Relaxed structures: Ca2SF2

The outermost plane of Ca on both faces of a (11-20) film of Ca2SF2 was replaced by Zn, Sr or Pb. The film has 25 atoms in its cell. They relaxed, at the in-plane lattice that an earlier step gave it.

A (11-20) film of Ca2SF2, about 10 Å thick (on the ordered crystal's own axes), relaxed in PBEsol:
25
Lattice="6.4652 0 0 0 6.7278 0 0 0 20.7685" pbc="T T F"
S 0 3.364 6.397
F 2.476 1.026 6.6
F 3.989 5.702 6.6
Ca 4.716 1.167 6.682
Ca 1.749 5.561 6.682
S 0 0 8.42
Ca 1.616 2.255 8.369
Ca 4.85 4.472 8.369
F 3.992 2.254 8.481
F 2.473 4.474 8.481
F 2.437 1.099 10.384
Ca 4.765 1.122 10.384
S 0 3.364 10.384
Ca 1.7 5.605 10.384
F 4.029 5.628 10.384
S 0 0 12.348
F 3.992 2.254 12.288
F 2.473 4.474 12.288
Ca 1.616 2.255 12.4
Ca 4.85 4.472 12.4
Ca 4.716 1.167 14.087
Ca 1.749 5.561 14.087
F 2.476 1.026 14.168
F 3.989 5.702 14.168
S 0 3.364 14.371

A (11-20) film of Ca2SF2, about 10 Å thick (on the ordered crystal's own axes), relaxed in r2SCAN:
25
Lattice="6.4652 0 0 0 6.7278 0 0 0 20.7685" pbc="T T F"
S 0 3.364 6.335
F 2.478 1.031 6.56
Ca 4.719 1.166 6.631
Ca 1.747 5.562 6.631
F 3.987 5.696 6.56
Ca 1.624 2.259 8.346
Ca 4.842 4.469 8.346
S 0 0 8.398
F 3.99 2.249 8.456
F 2.475 4.479 8.456
F 2.443 1.109 10.384
Ca 4.763 1.121 10.384
S 0 3.364 10.384
Ca 1.702 5.607 10.384
F 4.023 5.618 10.384
F 3.99 2.249 12.312
F 2.475 4.479 12.312
S 0 0 12.37
Ca 1.624 2.259 12.422
Ca 4.842 4.469 12.422
Ca 4.719 1.166 14.138
Ca 1.747 5.562 14.138
F 2.478 1.031 14.208
F 3.987 5.696 14.208
S 0 3.364 14.434

A (11-20) film of Ca2SF2, about 10 Å thick (on the ordered crystal's own axes), with Zn for the outermost Ca, relaxed in PBEsol:
25
Lattice="6.4652 0 0 0 6.7278 0 0 0 20.9732" pbc="T T F"
S 0 3.364 6.473
F 3.328 1.438 6.761
F 3.137 5.29 6.761
Zn 5.174 1.634 7.101
Zn 1.291 5.094 7.101
S 0 0 8.2
Ca 1.843 2.161 8.413
Ca 4.623 4.567 8.413
F 4.094 2.402 8.866
F 2.372 4.326 8.866
F 2.375 1.015 10.487
Ca 4.845 1.152 10.487
S 0 3.364 10.487
Ca 1.62 5.576 10.487
F 4.091 5.713 10.487
F 4.094 2.402 12.108
F 2.372 4.326 12.108
Ca 1.843 2.161 12.56
Ca 4.623 4.567 12.56
S 0 0 12.773
Zn 5.174 1.634 13.872
Zn 1.291 5.094 13.872
F 3.328 1.438 14.212
F 3.137 5.29 14.212
S 0 3.364 14.5

A (11-20) film of Ca2SF2, about 10 Å thick (on the ordered crystal's own axes), with Zn for the outermost Ca, relaxed in r2SCAN:
25
Lattice="6.4652 0 0 0 6.7278 0 0 0 20.9732" pbc="T T F"
S 0 3.364 6.444
F 3.31 1.433 6.724
F 3.155 5.294 6.724
Zn 5.157 1.625 7.048
Zn 1.309 5.103 7.048
S 0 0 8.17
Ca 1.84 2.162 8.392
Ca 4.625 4.565 8.392
F 4.099 2.387 8.827
F 2.367 4.341 8.827
F 2.39 1.026 10.487
Ca 4.833 1.153 10.487
S 0 3.364 10.487
Ca 1.632 5.575 10.487
F 4.075 5.702 10.487
F 4.099 2.387 12.147
F 2.367 4.341 12.147
Ca 1.84 2.162 12.581
Ca 4.625 4.565 12.581
S 0 0 12.803
Zn 5.157 1.625 13.925
Zn 1.309 5.103 13.925
F 3.31 1.433 14.25
F 3.155 5.294 14.25
S 0 3.364 14.529

A (11-20) film of Ca2SF2, about 10 Å thick (on the ordered crystal's own axes), with Sr for the outermost Ca, relaxed in PBEsol:
25
Lattice="6.4652 0 0 0 6.7278 0 0 0 20.9732" pbc="T T F"
S 0 3.364 6.444
F 2.414 1.121 6.61
Sr 4.748 1.171 6.616
Sr 1.717 5.557 6.616
F 4.052 5.607 6.61
Ca 1.621 2.261 8.483
Ca 4.845 4.466 8.483
S 0 0 8.562
F 3.98 2.263 8.586
F 2.486 4.465 8.586
F 2.435 1.105 10.487
Ca 4.758 1.127 10.487
S 0 3.364 10.487
Ca 1.707 5.601 10.487
F 4.03 5.623 10.487
S 0 0 12.411
F 3.98 2.263 12.387
F 2.486 4.465 12.387
Ca 1.621 2.261 12.49
Ca 4.845 4.466 12.49
F 2.414 1.121 14.363
Sr 4.748 1.171 14.357
Sr 1.717 5.557 14.357
F 4.052 5.607 14.363
S 0 3.364 14.53

A (11-20) film of Ca2SF2, about 10 Å thick (on the ordered crystal's own axes), with Sr for the outermost Ca, relaxed in r2SCAN:
25
Lattice="6.4652 0 0 0 6.7278 0 0 0 20.9732" pbc="T T F"
S 0 3.364 6.369
F 2.413 1.131 6.571
Sr 4.751 1.167 6.556
Sr 1.714 5.561 6.556
F 4.052 5.597 6.571
S 0 0 8.539
Ca 1.628 2.266 8.461
Ca 4.837 4.462 8.461
F 3.979 2.257 8.56
F 2.487 4.471 8.56
F 2.441 1.116 10.487
Ca 4.757 1.124 10.487
S 0 3.364 10.487
Ca 1.708 5.603 10.487
F 4.024 5.612 10.487
S 0 0 12.435
F 3.979 2.257 12.413
F 2.487 4.471 12.413
Ca 1.628 2.266 12.513
Ca 4.837 4.462 12.513
F 2.413 1.131 14.402
Sr 4.751 1.167 14.417
Sr 1.714 5.561 14.417
F 4.052 5.597 14.402
S 0 3.364 14.604

A (11-20) film of Ca2SF2, about 10 Å thick (on the ordered crystal's own axes), with Pb for the outermost Ca, relaxed in PBEsol:
25
Lattice="6.4652 0 0 0 6.7278 0 0 0 20.9732" pbc="T T F"
Pb 4.908 1.161 6.48
Pb 1.557 5.566 6.48
S 0 3.364 6.55
F 2.554 1.23 6.748
F 3.911 5.498 6.748
S 0 0 8.467
Ca 1.686 2.274 8.506
Ca 4.779 4.454 8.506
F 4.045 2.258 8.629
F 2.42 4.47 8.629
F 2.419 1.088 10.487
Ca 4.752 1.142 10.487
S 0 3.364 10.487
Ca 1.713 5.586 10.487
F 4.046 5.64 10.487
F 4.045 2.258 12.344
F 2.42 4.47 12.344
S 0 0 12.506
Ca 1.686 2.274 12.467
Ca 4.779 4.454 12.467
F 2.554 1.23 14.226
F 3.911 5.498 14.226
S 0 3.364 14.423
Pb 4.908 1.161 14.494
Pb 1.557 5.566 14.494

A (11-20) film of Ca2SF2, about 10 Å thick (on the ordered crystal's own axes), with Pb for the outermost Ca, relaxed in r2SCAN:
25
Lattice="6.4652 0 0 0 6.7278 0 0 0 20.9732" pbc="T T F"
Pb 4.916 1.146 6.402
Pb 1.549 5.582 6.402
S 0 3.364 6.507
F 2.587 1.235 6.726
F 3.878 5.493 6.726
S 0 0 8.422
Ca 1.698 2.28 8.49
Ca 4.767 4.448 8.49
F 4.048 2.251 8.614
F 2.418 4.477 8.614
F 2.421 1.092 10.487
Ca 4.753 1.14 10.487
S 0 3.364 10.487
Ca 1.712 5.588 10.487
F 4.045 5.636 10.487
F 4.048 2.251 12.36
F 2.418 4.477 12.36
Ca 1.698 2.28 12.483
Ca 4.767 4.448 12.483
S 0 0 12.551
F 2.587 1.235 14.247
F 3.878 5.493 14.247
S 0 3.364 14.466
Pb 4.916 1.146 14.571
Pb 1.549 5.582 14.571
